Relaxed surfaces of Ag6SiSO8 (I41/amd)

Miller indices refer to the conventional cell with roughly a = 7.1 Å, c = 17.7 Å. A slab's termination, or an adsorbate's site, needn't be the most stable one. Unless it was free, the lattice is the bulk crystal's, which may come from another functional.

A (101) slab (24 Ag, 32 O, 4 S and 4 Si atoms), relaxed in r2SCAN+rVV10:
64
Lattice="6.8788 0 0 -3.4394 9.6313 0 0 0 27.3006" pbc="T T F"
O 5.015 1.98 6.998
O 3.736 0.024 7.562
O 2.761 9.563 7.571
S 4.994 0.746 7.85
Ag -0.533 3.299 7.902
Ag 1.528 1.067 8.243
O 1.726 6.494 8.715
Ag -0.002 7.675 9.08
Ag 3.415 7.691 9.093
O 5.022 1.142 9.302
O 3.084 4.255 9.313
O 0.343 4.36 9.421
Si 1.772 5.149 9.649
O -1.741 8.827 9.656
Ag -1.816 5.342 9.797
Ag 3.115 2.4 10.353
Ag 0.262 2.378 10.496
Ag 1.682 9.04 11.071
Si -1.732 9.278 11.245
O 1.749 5.521 11.26
O 5.153 3.367 11.439
O 3.037 0.566 11.514
O 0.33 0.478 11.562
Ag 0.012 6.691 11.78
Ag 3.458 6.716 11.812
O -1.683 7.964 12.221
Ag 1.739 3.581 12.697
S 5.174 3.808 12.858
O -0.493 4.627 13.104
O 3.961 4.617 13.133
Ag 3.146 1.161 13.628
O 1.688 9.276 13.555
Ag 0.293 1.101 13.673
O 5.191 2.618 13.745
O 0.493 7.266 14.197
O 2.917 7.276 14.168
S 1.704 8.085 14.443
Ag -1.739 8.313 14.603
O 1.683 3.93 15.08
Ag -0.012 5.202 15.521
Ag 3.421 5.177 15.488
O 3.109 1.784 15.739
O 0.402 1.696 15.786
O 1.726 8.527 15.861
O -1.749 6.372 16.04
Si 1.732 2.615 16.055
Ag 5.196 2.853 16.23
Ag -0.262 9.515 16.804
Ag -3.115 9.494 16.948
Ag 1.816 6.551 17.504
O 1.741 3.066 17.645
Si -1.772 6.744 17.652
O -0.343 7.533 17.88
O 5.296 1.12 17.999
O 3.794 7.638 17.987
Ag 0.002 4.218 18.221
Ag 3.464 4.202 18.207
O -1.726 5.4 18.586
Ag 1.911 1.195 19.058
Ag 0.533 8.594 19.399
S 5.324 1.516 19.451
O -0.296 2.238 19.738
O 4.118 2.331 19.73
O 5.303 0.282 20.303

A (101) slab (24 Ag, 32 O, 4 S and 4 Si atoms), relaxed in r2SCAN+rVV10 with the first 27 atoms held:
64
Lattice="6.8788 0 0 -3.4394 9.6313 0 0 0 28.0244" pbc="T T F"
O -0.506 4.645 11.659
O 3.945 4.645 11.659
O 1.72 9.28 12.132
Ag 0.293 1.131 12.157
Ag 3.146 1.131 12.157
O 5.159 2.614 12.182
O 0.506 7.249 12.655
O 2.933 7.249 12.655
S 1.72 8.047 12.96
Ag -1.72 8.336 13.071
O 1.72 3.962 13.625
Ag 0 5.228 14.037
Ag 3.439 5.228 14.037
O 0.36 1.758 14.238
O 3.079 1.758 14.238
O 1.72 8.413 14.399
Si 1.72 2.618 14.566
O -1.72 6.445 14.574
Ag 5.159 2.906 14.677
Ag -3.146 9.534 15.37
Ag -0.293 9.534 15.37
Ag 1.72 6.53 16.062
O 1.72 2.992 16.165
Si -1.72 6.819 16.173
O 5.159 1.024 16.34
O -0.36 7.679 16.501
O 3.8 7.679 16.501
O 1.72 6.598 7.278
Ag 0 7.722 7.68
Ag 3.439 7.722 7.68
O 0.343 4.375 7.878
O 3.096 4.375 7.878
O -1.72 8.875 8.095
Si 1.72 5.193 8.176
Ag -1.72 5.259 8.175
Ag 0.327 2.524 8.96
Ag 3.112 2.524 8.96
Ag 1.72 9.047 9.689
Si -1.72 9.357 9.671
O 1.72 5.591 9.793
O 5.159 3.454 9.927
O 0.352 0.601 9.965
O 3.087 0.601 9.965
Ag -0.047 6.714 10.315
Ag 3.486 6.714 10.315
O -1.72 8.065 10.687
Ag 1.72 3.647 11.247
S 5.159 3.843 11.356
Ag 0.046 4.227 16.783
Ag 3.393 4.227 16.783
O -1.72 5.448 17.061
Ag 1.72 1.153 17.613
S 5.159 1.395 17.796
O -0.491 2.165 18.103
O 3.931 2.165 18.103
O 1.72 6.975 18.455
Ag -0.192 8.452 18.549
Ag 3.631 8.452 18.549
O 5.159 0.158 18.637
O 0.507 5.024 19.226
O 2.932 5.024 19.226
Ag -1.72 5.457 19.436
S 1.72 5.869 19.5
O 1.72 6.448 20.818

A (112) slab (36 Ag, 48 O, 6 S and 6 Si atoms), relaxed in r2SCAN+rVV10:
96
Lattice="9.728 0 0 0 10.227 0 0 0 26.9419" pbc="T T F"
Ag 8.436 0.353 7.642
Ag 6.156 5.466 7.642
O 4.512 3.763 7.882
O 7.612 3.751 7.91
O 0.353 8.876 7.882
O 6.98 8.864 7.91
Ag 6.371 2.131 8.337
Ag 8.222 7.244 8.337
Ag 0.925 1.897 8.392
Ag 3.939 7.01 8.392
O 2.18 0.082 8.574
O 2.684 5.196 8.574
O 5.25 0.451 8.83
O 9.342 5.564 8.83
S 3.603 4.106 9.003
S 1.261 9.219 9.003
Si 8.465 4.24 9.212
Si 6.127 9.354 9.212
O 2.79 2.927 9.391
O 2.074 8.041 9.391
O 9.475 3.068 9.745
O 5.117 8.181 9.745
O 4.393 4.534 10.195
O 0.471 9.648 10.195
Ag 8.306 1.248 10.259
Ag 6.286 6.361 10.259
Ag 3.857 0.946 10.406
Ag 1.007 6.059 10.406
O 7.461 4.549 10.494
O 7.131 9.662 10.494
Ag 6.017 2.817 11.186
Ag 8.575 7.93 11.186
Ag 1.262 3.354 11.504
Ag 3.603 8.467 11.504
Ag 5.896 0.029 12.201
O 2.698 1.539 12.173
Ag 8.696 5.143 12.201
O 2.166 6.653 12.173
O 9.433 1.531 12.325
O 5.16 6.644 12.325
Ag 3.425 4.912 12.533
Ag 1.439 10.026 12.533
O 7.702 3.043 13.113
O 4.602 3.161 13.071
O 6.89 8.156 13.113
O 0.262 8.275 13.071
Si 3.646 1.887 13.471
S 8.555 1.887 13.471
Si 1.218 7 13.471
S 6.037 7 13.471
O 7.702 0.731 13.829
O 6.89 5.844 13.829
O 4.602 0.613 13.871
O 0.262 5.726 13.871
Ag 1.439 3.975 14.409
Ag 3.425 9.089 14.409
O 9.433 2.243 14.617
O 5.16 7.356 14.617
Ag 5.896 3.744 14.741
Ag 8.696 8.858 14.741
O 2.698 2.234 14.769
O 2.166 7.348 14.769
Ag 1.262 0.42 15.438
Ag 3.603 5.534 15.438
Ag 6.017 0.957 15.756
Ag 8.575 6.071 15.756
O 7.131 4.338 16.448
O 7.461 9.452 16.448
Ag 3.857 2.828 16.536
Ag 1.007 7.941 16.536
Ag 8.306 2.526 16.683
O 0.471 4.353 16.747
Ag 6.286 7.639 16.683
O 4.393 9.466 16.747
O 9.475 0.706 17.197
O 5.117 5.819 17.197
O 2.79 0.846 17.551
O 2.074 5.96 17.551
Si 6.127 4.647 17.73
Si 8.465 9.76 17.73
S 1.261 4.782 17.938
S 3.603 9.895 17.938
O 5.25 3.323 18.112
O 9.342 8.436 18.112
O 2.18 3.691 18.368
O 2.684 8.805 18.368
Ag 0.925 1.877 18.55
Ag 3.939 6.99 18.55
Ag 6.371 1.643 18.605
Ag 8.222 6.756 18.605
O 7.612 0.023 19.032
O 6.98 5.136 19.032
O 4.512 0.011 19.06
O 0.353 5.124 19.06
Ag 8.436 3.421 19.3
Ag 6.156 8.534 19.3

A (213) slab (48 Ag, 64 O, 8 S and 8 Si atoms), relaxed in r2SCAN+rVV10 with the first 50 atoms held:
128
Lattice="10.227 0 0 2.3134 15.2064 0 0 0 26.7653" pbc="T T F"
Ag 2.123 1.745 11.269
Ag 3.28 9.349 11.269
Ag 5.085 7.006 11.354
O 3.856 3.532 11.507
Si 6.514 14.567 11.495
Ag 7.434 4.182 11.603
O 5.247 13.53 11.616
O 10.58 2.732 12.058
Ag 8.393 12.08 12.07
Si 9.314 1.695 12.179
O 11.971 12.73 12.167
Ag 10.742 9.257 12.32
Ag 2.32 6.914 12.405
Ag 3.477 14.517 12.405
O 8.97 7.513 12.674
O 8.047 2.502 12.841
O 5.361 4.95 12.771
S 4.2 4.029 12.863
Ag 6.277 1.246 12.972
O 10.474 5.637 12.972
Ag 5.629 11.59 13.005
O 6.866 15.129 12.997
O 9.666 0.411 13.14
O 3.848 9.979 13.271
O 3.04 4.754 13.439
Ag 7.237 9.145 13.439
O 8.962 10.468 13.415
Ag 10.198 14.007 13.407
S 9.314 6.362 13.548
O 8.153 5.441 13.64
O 5.467 7.888 13.57
O 4.544 2.878 13.737
Ag 0.966 3.477 14.007
Ag 2.123 11.08 14.007
Ag 2.772 1.134 14.091
Si 4.2 8.696 14.232
O 3.856 12.867 14.244
Ag 7.434 13.517 14.341
O 2.934 7.659 14.353
Ag 6.08 6.209 14.808
O 10.58 12.067 14.795
O 9.658 6.859 14.904
Si 9.314 11.03 14.916
Ag 10.234 1.042 15.142
Ag 8.429 3.385 15.057
Ag 11.391 8.645 15.142
O 6.656 1.641 15.412
O 5.361 14.285 15.508
O 8.047 11.837 15.578
S 4.2 13.364 15.601
O 10.746 3.754 6.975
O 2.177 1.99 7.135
S 1.066 2.72 7.831
O 6.073 6.419 7.835
Ag 7.809 7.848 7.941
Ag 9.571 5.625 8.007
O 11.162 6.919 8.016
O 10.24 1.709 8.193
O 7.837 4.43 8.163
Ag 4.439 7.448 8.607
O 6.072 9.385 8.626
Ag 3.122 0.927 8.665
Si 6.493 5.152 8.773
O 5.301 4.052 8.936
O 1.601 3.299 9.121
Ag 8.371 2.739 9.316
O 2.762 8.401 9.381
Si 1.47 7.388 9.453
Ag 9.354 9.729 9.47
Ag 3.519 5.017 9.572
Ag 2.803 15.185 9.643
Ag 4.352 12.789 9.741
O 7.557 10.902 9.801
O 11.407 13.497 9.921
S 6.413 9.952 9.953
O 2.522 11.499 10.204
Ag 5.674 2.274 10.259
O 6.849 5.77 10.286
O 10.529 8.174 10.315
O 1.878 6.096 10.423
Ag 8.668 6.95 10.388
O 5.262 10.71 10.51
O 3.916 0.667 10.553
Ag 10.299 4.58 10.606
O 8.892 1.141 10.691
Ag 9.527 15 10.706
O 10.415 11.46 10.817
S 11.638 12.299 10.772
O 6.774 8.863 10.905
O 7.808 13.784 10.874
O 4.584 9.256 15.734
Ag 6.286 10.596 15.706
Ag 3.202 5.83 15.776
O 10.508 14.996 15.817
O 9.62 9.73 15.869
Ag 4.842 3.516 16.009
O 1.371 4.329 15.978
O 2.975 2.298 16.151
O 6.683 4.645 16.195
Ag 7.923 8.224 16.226
O 3.052 14.117 16.16
S 7.07 0.569 16.367
O 4.537 12.222 16.486
O 8.232 14.797 16.568
Ag 9.889 5.438 16.706
Ag 2.831 10.448 16.769
Ag 11.556 12.809 16.807
Ag 4.119 0.739 16.973
Si 1.755 3.049 16.954
O 0.49 2.019 17.058
O 1.567 7.151 17.073
Ag 5.079 7.66 17.103
O 8.172 6.422 17.526
Ag 8.988 12.709 17.519
O 7.4 1.137 17.69
Si 7.006 5.302 17.699
Ag 9.072 3.01 17.897
Ag 10.514 10.488 17.947
O 5.64 6.001 18.3
O 3.059 8.624 18.305
O 2.244 3.558 18.423
Ag 3.894 4.85 18.407
S 1.868 7.737 18.427
Ag 5.703 2.657 18.462
O 7.452 4.073 18.688
O 10.924 8.494 18.904
Ag 10.798 4.917 19.207
O 2.17 6.617 19.359
